Relaxed structures from a DFT study of a free-standing (10-10) film of 6 cation layers cut from wurtzite (P63mc) ZnO; 2×1 cell, with 2 × (O replaced by NH) on each face per 34 Å² cell

They can include metastable forms, forms that only their symmetry keeps from distorting, and reference structures, such as a clean host or a free molecule. Many lattices were held, and may come from another functional. Learned potentials proposed many of the starting structures, and made any amorphous part.

A film (4 H, 4 N, 20 O and 24 Zn atoms), relaxed in r2SCAN+rVV10:
52
Lattice="6.4613 0 0 0 5.2 0 0 0 31.2" pbc="T T F"
H 3.214 2.16 7.02
H 6.445 2.16 7.02
N 3.213 1.975 8.019
N 6.444 1.975 8.019
Zn 3.214 0.146 8.485
Zn 6.444 0.146 8.485
Zn 1.598 2.578 8.918
Zn 4.828 2.578 8.918
O 1.598 4.546 9.155
O 4.829 4.546 9.155
O 1.601 1.964 10.873
O 4.832 1.964 10.873
Zn 1.601 0.002 11.034
Zn 4.831 0.002 11.034
Zn 3.217 2.576 11.812
Zn 6.447 2.576 11.812
O 3.216 4.552 11.918
O 6.447 4.552 11.918
O 3.218 1.96 13.698
O 6.449 1.96 13.698
Zn 3.217 5.187 13.781
Zn 6.448 5.187 13.781
Zn 1.603 2.581 14.632
Zn 4.833 2.581 14.632
O 1.602 4.556 14.701
O 4.833 4.556 14.701
O 1.602 1.957 16.501
O 4.833 1.956 16.501
Zn 1.602 5.182 16.569
Zn 4.833 5.182 16.569
Zn 3.217 2.588 17.42
Zn 6.448 2.588 17.42
O 3.218 4.561 17.503
O 6.448 4.561 17.503
O 3.215 1.952 19.283
O 6.446 1.952 19.283
Zn 3.216 5.176 19.39
Zn 6.446 5.176 19.39
Zn 1.6 2.6 20.167
Zn 4.83 2.6 20.167
O 1.6 4.563 20.328
O 4.831 4.563 20.328
O 1.596 1.944 22.046
O 4.827 1.944 22.046
Zn 1.596 5.176 22.282
Zn 4.827 5.176 22.282
Zn 3.211 2.743 22.716
Zn 6.442 2.743 22.716
N 3.212 4.572 23.181
N 6.442 4.572 23.181
H 3.213 4.757 24.18
H 6.443 4.757 24.18
